Relaxed surfaces of AgZn3InS5 (P1)

Miller indices refer to the conventional cell with roughly a = 6.5 Å, b = 6.9 Å, c = 10.5 Å, alpha = 70.9°, beta = 90.0°, gamma = 90.0°. A slab's termination, or an adsorbate's site, needn't be the most stable one. Unless it was free, the lattice is the bulk crystal's, which may come from another functional.

A (010) slab (4 Ag, 4 In, 20 S and 12 Zn atoms), relaxed in r2SCAN with the first 16 atoms held:
40
Lattice="6.4333 0 0 -0.0091 10.3981 0 0 0 26.3119" pbc="T T F"
Zn 3.207 0.073 11.066
S 5.541 0.129 11.133
Ag 0.016 8.181 11.456
S 2.546 8.254 11.567
Zn 3.21 3.665 12.269
S 5.566 3.735 12.266
S 2.339 1.566 12.588
Zn 0.031 1.591 12.699
Zn 3.212 7.348 13.613
S 5.544 7.26 13.67
S 2.339 5.164 13.933
Zn 6.385 5.11 13.969
Ag 3.23 0.725 14.803
S 5.768 0.816 14.813
S 2.465 8.729 15.313
In -0.005 8.885 15.32
S 5.566 9.572 7.192
S 2.331 7.352 7.547
Zn 3.398 9.327 7.762
Zn 0.18 7.797 8.111
S 5.928 3.122 8.217
S 2.443 0.615 8.891
In 6.362 0.847 8.904
Ag 3.593 2.85 8.855
S 5.65 6.505 9.676
In 3.178 6.664 9.795
Zn 6.385 4.295 10.136
S 2.306 4.439 10.261
S 5.681 4.357 16.037
In 3.204 4.558 16.269
Zn 6.395 2.217 16.616
S 2.31 2.278 16.635
Ag 0.331 6.105 17.474
Zn 3.131 8.122 17.53
S 5.533 8.297 17.552
Zn 3.444 1.049 18.192
S 2.679 5.968 18.155
Zn 0.209 10.045 18.566
S 5.565 1.605 18.671
S 2.359 9.684 19.06

A (010) slab (4 Ag, 4 In, 20 S and 12 Zn atoms), relaxed in r2SCAN with the first 16 atoms held:
40
Lattice="6.4333 0 0 -0.0091 10.3981 0 0 0 26.5266" pbc="T T F"
S 5.682 6.56 10.986
In 3.21 6.7 11.114
Zn 6.416 4.409 11.526
S 2.324 4.464 11.613
Zn 3.207 0.073 12.413
S 5.541 0.129 12.479
Ag 0.016 8.181 12.803
S 2.546 8.254 12.914
Zn 3.21 3.665 13.615
S 5.566 3.735 13.613
S 2.339 1.566 13.934
Zn 0.031 1.591 14.046
Zn 3.212 7.348 14.959
S 5.544 7.26 15.017
Zn 6.385 5.11 15.315
S 2.339 5.164 15.28
S 5.593 5.965 7.196
S 2.338 3.686 7.262
Zn 3.455 5.533 7.701
Zn 0.303 4.177 7.988
S 5.582 9.55 8.47
S 2.332 7.357 8.835
Zn 6.298 7.364 8.87
Zn 3.419 9.373 9.028
Ag 3.178 3.119 9.559
S 5.746 3.033 9.744
S 2.483 0.631 10.221
In 6.419 0.685 10.24
S 5.724 0.779 16.097
Ag 3.175 0.89 16.253
S 2.491 8.794 16.619
In 0.004 8.855 16.74
Zn 0.307 2.324 17.407
S 5.67 4.342 17.406
In 3.146 4.362 17.61
S 2.341 2.156 18.255
Zn 3.526 7.758 18.415
Ag 0.244 6.257 18.767
S 5.569 8.48 18.975
S 2.628 5.959 19.374

A (011) slab (4 Ag, 4 In, 20 S and 12 Zn atoms), relaxed in r2SCAN with the first 16 atoms held:
40
Lattice="6.4333 0 0 0.0004 10.3855 0 0 0 26.2957" pbc="T T F"
S 5.576 9.611 11.011
Zn 3.22 9.558 11.056
S 2.348 1.379 11.44
Zn 6.394 1.359 11.501
Zn 3.217 5.99 12.328
S 5.551 6.075 12.346
S 2.349 8.103 12.603
Zn 0.041 8.192 12.675
S 5.7 2.033 13.62
In 3.229 2.221 13.635
Ag 0.034 4.43 14.049
S 2.564 4.555 14.091
S 5.778 8.888 14.817
Ag 3.24 8.81 14.865
Zn 0.001 0.674 15.374
S 2.343 0.771 15.408
S 5.741 10.086 7.023
S 2.603 2.491 7.622
In 3.549 0.303 7.702
Ag 0.278 1.738 8.03
S 5.918 6.616 8.25
Ag 3.575 6.798 8.929
Zn 6.368 8.788 8.856
S 2.336 8.969 8.965
Zn 3.202 2.94 9.799
S 5.55 2.892 9.967
In 6.413 5.231 10.161
S 2.459 5.05 10.353
Zn 3.19 5.002 16.302
S 5.537 5.097 16.371
In 0.018 7.364 16.642
S 2.482 7.216 16.743
S 5.558 1.49 17.411
Zn 0.307 3.459 17.352
Zn 3.121 1.561 17.489
S 2.411 3.677 17.999
Zn 3.408 8.652 18.224
Zn 0.252 10.237 18.547
S 5.579 8.276 18.786
S 2.401 0.053 19.114

A (01-1) slab (6 Ag, 6 In, 30 S and 18 Zn atoms), relaxed in r2SCAN with the first 24 atoms held:
60
Lattice="6.4333 0 0 -0.0186 14.1617 0 0 0 28.4567" pbc="T T F"
Zn 3.189 11.494 11.755
S 5.523 11.514 11.84
Zn 6.376 5.4 11.916
S 2.329 5.464 11.908
S 5.535 7.452 12.623
Zn 3.203 7.557 12.612
Zn 6.416 1.6 12.929
S 2.324 1.61 13.031
S 5.682 3.763 13.421
In 3.21 3.829 13.598
S 2.321 12.136 13.788
Zn 0.013 12.108 13.899
S 5.566 0.054 14.483
Zn 3.192 14.153 14.454
S 2.456 8.018 14.754
In 6.419 8.154 14.83
Ag 3.212 10.383 15.382
S 5.75 10.46 15.433
Ag 0.016 4.385 15.775
S 2.546 4.4 15.907
Zn 3.198 6.603 16.464
S 5.532 6.623 16.548
Zn 6.385 0.509 16.624
S 2.339 0.573 16.617
S 2.38 10.317 7.212
Zn 0.237 10.466 7.904
S 5.58 12.434 7.904
S 2.388 6.425 8.17
Zn 3.397 11.991 8.339
S 5.644 8.566 8.58
S 2.403 2.874 8.779
Zn 0.25 6.553 8.793
In 3.158 8.619 8.878
Zn 0.386 2.892 9.628
Zn 3.12 4.798 9.735
S 5.552 4.866 9.766
S 2.477 13.031 10.093
In -0.01 13.096 10.179
S 5.707 1.223 10.707
Ag 3.136 1.415 10.652
Ag 6.394 9.254 11.031
S 2.519 9.285 11.154
S 5.566 2.572 17.345
Zn 3.238 2.655 17.347
Zn 6.374 10.826 17.727
S 2.285 10.899 17.698
S 5.671 13.027 18.108
In 3.195 13.085 18.378
S 2.306 7.245 18.466
Zn 3.461 9.17 18.612
Zn 6.392 7.257 18.708
S 5.571 9.356 19.253
S 2.457 3.164 19.462
In 6.369 3.387 19.647
Ag 3.565 5.406 19.617
Ag 0.207 14.146 20.182
S 5.893 5.682 20.282
Zn 3.531 1.471 20.622
S 2.583 13.59 20.655
S 5.581 1.857 21.386

A (012) slab (6 Ag, 6 In, 30 S and 18 Zn atoms), relaxed in r2SCAN with the first 24 atoms held:
60
Lattice="6.4333 0 0 0.0098 14.1341 0 0 0 28.2284" pbc="T T F"
S 5.778 14.101 11.515
Ag 3.24 14.053 11.593
S 2.348 5.877 11.918
Zn 6.394 5.887 11.981
S 5.575 3.764 12.513
Zn 3.219 3.737 12.577
S 2.564 9.912 12.837
Ag 0.034 9.78 12.856
In 3.229 7.625 13.49
S 5.7 7.45 13.563
In 0.013 13.582 13.841
S 2.484 13.51 13.98
Zn 3.231 11.386 14.518
S 2.348 3.144 14.617
Zn 0.04 3.256 14.641
S 5.563 11.402 14.623
Zn 3.216 1.136 15.332
S 5.55 1.22 15.309
Zn 6.434 7.036 15.742
S 2.343 7.138 15.728
S 5.777 4.848 16.233
Ag 3.239 4.801 16.311
S 2.357 10.759 16.635
Zn 6.404 10.769 16.699
S 2.396 1.067 7.21
Zn 0.231 0.859 7.833
S 5.609 13.035 7.767
S 2.765 5.137 7.946
Zn 3.477 13.502 8.302
Ag 0.443 4.823 8.598
In 3.186 2.876 8.732
S 5.696 2.65 8.847
S 2.517 8.657 9.171
Zn 3.157 6.477 9.756
S 5.55 6.523 9.893
In 0.252 8.649 9.915
S 2.35 12.36 9.881
Zn 0.06 12.602 9.859
Zn 3.204 10.354 10.622
S 5.515 10.606 10.613
Zn 0.003 2.165 11.047
S 2.352 2.269 10.987
S 5.59 8.635 17.209
Zn 3.238 8.663 17.293
S 2.546 0.614 17.497
Ag 0.005 0.63 17.671
S 5.743 12.356 18.245
In 3.259 12.472 18.324
In 6.387 4.272 18.616
Zn 3.57 2.245 18.689
S 2.45 4.232 18.715
S 2.346 8.07 19.32
S 5.617 2.14 19.5
Zn 3.453 6.137 19.468
Zn 6.409 8.129 19.46
S 5.589 6.044 20.105
Zn 0.314 11.345 20.12
Ag 3.524 10.024 20.531
S 2.34 12.218 20.538
S 5.862 9.594 21.099
